Relaxed structures from a DFT study of the aqueous cleavage of the Ga-O bond of Ga(OH)2(H2O)-OZn(OH)(H2O)2 (a cluster model of an oxide of In, Ga, Zn or Sn, such as IGZO or ITO) by H3PO4; 3 further explicit waters

They can include metastable forms and fragments. Learned potentials proposed many of the starting structures.

The reactants' complex (1 Ga, 18 H, 14 O, 1 P and 1 Zn atoms, singlet), relaxed in B3LYP-D4 in a continuum of water:
35
pbc="F F F"
O 1.465 -1.332 0.777
Zn 0.739 0.588 1.003
O 1.314 1.78 2.563
O -0.945 -0.046 2.162
O -0.441 0.999 -0.573
Ga 0.073 0.204 -2.207
O 1.671 1.002 -2.678
O -1.406 0.106 -3.319
O 0.411 -1.564 -1.665
O -3.273 -1.307 -2.05
P -3.043 -1.556 -0.488
O -2.737 -0.228 0.183
O -1.732 -2.493 -0.41
O -4.189 -2.349 0.041
O 2.798 3.694 1.365
O -0.459 -2.795 2.052
O 2.458 1.316 -0.069
H 0.93 -1.962 1.318
H 0.589 2.091 3.128
H 1.826 2.578 2.275
H -1.698 -0.135 1.513
H -0.796 -0.967 2.46
H 1.547 1.818 -3.187
H -1.724 0.976 -3.603
H -0.922 -2.151 -0.906
H 0.737 -2.148 -2.366
H -2.588 -0.735 -2.519
H -1.348 0.668 -0.354
H 1.22 -1.555 -0.164
H 3.656 3.951 1.74
H 2.368 4.527 1.111
H -0.468 -3.667 2.473
H -1.012 -2.866 1.241
H 2.295 1.331 -1.048
H 2.684 2.229 0.203

The products' complex (1 Ga, 18 H, 14 O, 1 P and 1 Zn atoms, singlet), relaxed in B3LYP-D4 in a continuum of water:
35
pbc="F F F"
O -1.605 0.901 -0.284
Zn -1.243 -0.931 -0.978
O -1.14 -0.744 -2.967
O -2.609 -2.21 -0.287
O 0.492 -1.643 -0.326
Ga 0.336 0.438 2.661
O -1.44 0.876 2.314
O 0.986 0.9 4.319
O 0.374 -1.396 2.285
O 3.099 2.504 -0.042
P 1.833 1.504 0.015
O 0.684 2.132 -0.758
O 2.353 0.2 -0.549
O 1.487 1.391 1.524
O 0.263 1.431 -3.318
O 2.745 0.017 -3.276
O -2.012 -2.643 2.204
H -0.793 1.452 -0.492
H -1.997 -0.716 -3.422
H -0.657 0.114 -3.195
H -3.528 -1.902 -0.35
H -2.435 -2.42 0.692
H -1.671 1.745 2.675
H 0.464 -1.658 0.68
H -1.87 -3.582 2.397
H 1.085 -1.861 2.75
H 2.889 3.415 0.221
H 0.473 0.487 5.03
H -1.639 0.904 0.727
H 1.238 -0.996 -0.511
H -0.112 2.176 -3.81
H 1.947 0.508 -3.552
H 2.684 0.06 -2.293
H -1.119 -2.213 2.306
H 0.435 1.762 -2.392

An intermediate (1 Ga, 18 H, 14 O, 1 P and 1 Zn atoms, singlet), relaxed in B3LYP-D4 in a continuum of water:
35
pbc="F F F"
O -2.747 0.301 1.921
Zn -1.86 0.063 0.144
O -0.93 1.811 -0.15
O -3.053 -0.214 -1.438
O -0.511 -1.361 0.264
Ga 1.288 -1.172 0.778
O 2.12 -2.793 1.015
O 2.824 2.309 0.438
O 2.207 -0.227 -0.538
O 1.441 1.415 4.271
P 0.551 1.015 2.986
O -0.797 0.643 3.557
O 0.54 2.172 2.004
O 1.287 -0.219 2.381
O -0.724 -2.86 -1.971
O -1.227 -0.505 -3.315
O 0.641 1.101 -2.208
H -2.016 0.429 2.625
H -0.347 2.01 0.646
H -0.32 1.702 -0.929
H -3.63 -0.993 -1.386
H -2.472 -0.339 -2.249
H 1.712 -3.305 1.73
H 2.043 2.362 1.034
H 1.292 0.578 -1.653
H 2.931 -0.745 -0.921
H 2.347 1.686 4.047
H 2.723 1.413 0.046
H -3.29 -0.45 2.212
H -0.578 -1.966 -0.522
H 0.121 -3.263 -2.224
H -1.372 -0.346 -4.26
H -0.507 0.116 -3.024
H 1.164 1.74 -2.715
H -0.849 -2.108 -2.595
